Relaxed surfaces of FeCo6 (C2/m)

Miller indices refer to the conventional cell with roughly a = 8.5 Å, b = 4.0 Å, c = 4.6 Å, beta = 96.2°. A slab's termination, or an adsorbate's site, needn't be the most stable one. Unless it was free, the lattice is the bulk crystal's, which may come from another functional.

A (010) slab (36 Co and 6 Fe atoms, net moment 86.2 μB), relaxed in r2SCAN:
42
Lattice="4.6624 0 0 -0.8472 8.3861 0 0 0 24.0617" pbc="T T F"
Fe 0 0 7.012
Co 2.537 1.186 7.125
Co 0.42 2.413 7.14
Co 2.976 3.575 7.102
Co 0.839 4.811 7.102
Co 3.395 5.973 7.14
Co 1.278 7.201 7.125
Co 1.255 0.601 9.031
Co 3.806 1.795 9.043
Co 1.695 2.992 9.043
Fe -0.424 4.193 9.039
Co 2.121 5.394 9.043
Co 0.009 6.591 9.043
Co 2.56 7.785 9.031
Fe 0 0 11.041
Co 2.561 1.199 11.032
Co 0.428 2.389 11.036
Co 2.966 3.588 11.042
Co 0.849 4.798 11.042
Co 3.387 5.997 11.036
Co 1.254 7.187 11.032
Co 1.273 0.605 13.019
Co 3.811 1.804 13.026
Co 1.678 2.994 13.029
Fe -0.424 4.193 13.021
Co 2.137 5.392 13.029
Co 0.004 6.582 13.026
Co 2.542 7.781 13.019
Fe 0 0 15.023
Co 2.544 1.201 15.019
Co 0.432 2.398 15.019
Co 2.983 3.592 15.031
Co 0.832 4.795 15.031
Co 3.383 5.988 15.019
Co 1.271 7.185 15.019
Co 3.819 1.78 16.921
Co 1.702 3.008 16.936
Co 2.113 5.379 16.936
Co -0.004 6.606 16.921
Co 1.263 0.618 16.959
Co 2.553 7.768 16.959
Fe -0.424 4.193 17.05

A (40-1) slab (36 Co and 6 Fe atoms, net moment 86.3 μB), relaxed in r2SCAN with the first 14 atoms held:
42
Lattice="3.9687 0 0 1.9843 9.8393 0 0 0 24.0925" pbc="T T F"
Co 3.969 2.829 11.048
Co 3.969 5.622 11.044
Co 3.969 8.428 11.048
Fe 0 0 11.053
Co 1.984 1.411 11.058
Co 1.984 4.217 11.062
Co 1.984 7.011 11.057
Co 1.984 -0.001 13.049
Co 3.969 1.404 13.031
Co 1.984 2.793 13.044
Co 3.969 4.21 13.035
Fe 1.984 5.621 13.04
Co 3.969 7.033 13.045
Co 1.984 8.45 13.035
Fe 3.969 8.428 7.014
Co 1.984 1.419 7.145
Co 3.969 2.816 7.099
Co 1.984 4.229 7.144
Co 3.969 5.601 7.098
Co 3.969 0.027 7.172
Co 1.984 7.007 7.176
Fe 3.969 4.216 9.032
Co 3.969 7.058 9.015
Co 3.969 9.818 9.029
Co 3.969 1.406 9.068
Co 1.984 2.8 9.07
Co 1.984 5.622 9.086
Co 1.984 8.439 9.069
Co 0 0 15.007
Co 3.969 2.821 15.023
Co 1.984 4.216 15.024
Co 1.984 7.022 15.024
Fe 1.984 1.406 15.06
Co 3.969 5.642 15.063
Co 3.969 8.402 15.078
Co 3.969 1.392 16.949
Co 3.969 4.203 16.948
Co 1.984 5.594 16.921
Co 1.984 8.454 16.916
Co 1.984 0.021 16.994
Co 1.984 2.806 16.993
Fe 3.969 7.033 17.078

A (311) slab (36 Co and 6 Fe atoms, net moment 86.1 μB), relaxed in r2SCAN with the first 14 atoms held:
42
Lattice="6.1227 0 0 -2.5867 6.3793 0 0 0 24.092" pbc="T T F"
Co -1.283 3.185 11.048
Co 0.955 4.11 11.043
Co 3.221 5.012 11.046
Co 4.198 0.461 11.059
Co 0.341 1.363 11.063
Co 2.58 2.288 11.058
Fe -0.645 5.926 11.053
Co 0.007 0.01 13.044
Co 2.267 0.907 13.034
Co 4.505 1.832 13.029
Co 0.648 2.734 13.033
Fe 2.905 3.648 13.039
Co -0.961 4.563 13.046
Co 1.305 5.465 13.049
Fe 0.963 4.117 7.026
Co 4.193 0.467 7.094
Co 0.31 1.387 7.138
Co 4.801 3.169 7.105
Co 2.575 2.28 7.158
Co 3.226 5.024 7.173
Co -0.653 5.949 7.17
Fe 4.52 1.819 9.046
Co 0.654 2.762 9.044
Co 1.283 5.457 9.011
Co -0.004 0.017 9.068
Co 2.253 0.911 9.075
Co 2.909 3.648 9.074
Co -0.973 4.557 9.054
Co 4.193 0.433 15.048
Fe 0.326 1.376 15.046
Co 2.594 2.284 15.017
Co -1.272 3.178 15.024
Co 3.233 5.018 15.038
Co -0.649 5.927 15.018
Co 0.977 4.117 15.081
Co 2.272 0.915 16.934
Co 2.913 3.625 16.922
Co -0.966 4.551 16.919
Co 0.046 0.026 16.987
Co 4.536 1.808 16.954
Co 0.653 2.728 16.998
Fe 1.297 5.458 17.066

A (11-2) slab (36 Co and 6 Fe atoms, net moment 86.2 μB), relaxed in r2SCAN with the first 14 atoms held:
42
Lattice="4.6582 0 0 -0.853 8.3821 0 0 0 24.1047" pbc="T T F"
Co 0.418 2.399 11.044
Co 2.539 1.181 11.074
Co 2.965 3.582 11.06
Co 0.833 4.785 11.063
Fe 3.381 5.981 11.059
Co 1.271 7.177 11.055
Co 3.797 8.38 11.057
Fe 1.267 0.59 13.046
Co 3.814 1.786 13.042
Co 1.682 2.989 13.044
Co 2.109 5.39 13.031
Co -0.002 6.573 13.047
Co 4.23 4.172 13.061
Co 2.524 7.776 13.05
Fe -0.845 8.373 7.033
Co 2.514 1.208 7.145
Co 0.427 2.408 7.135
Co 2.938 3.577 7.119
Co 0.846 4.802 7.125
Co 1.286 7.183 7.144
Co 3.385 5.978 7.171
Co -0.424 4.186 9.046
Co 2.545 7.801 9.029
Co 1.26 0.573 9.059
Co 3.807 1.791 9.06
Fe 1.694 2.988 9.058
Co 2.103 5.388 9.081
Co 0 6.569 9.07
Co 4.648 0.002 15.035
Co 2.545 1.183 15.024
Fe 2.954 3.583 15.047
Co 0.841 4.78 15.045
Co 3.387 5.998 15.046
Co 0.413 2.385 15.058
Co 1.25 7.152 15.076
Co 1.262 0.593 16.934
Co 3.802 1.769 16.98
Co 1.71 2.994 16.985
Co 4.221 4.163 16.97
Co 2.134 5.363 16.96
Co 2.508 7.771 16.961
Fe -0.019 6.581 17.071
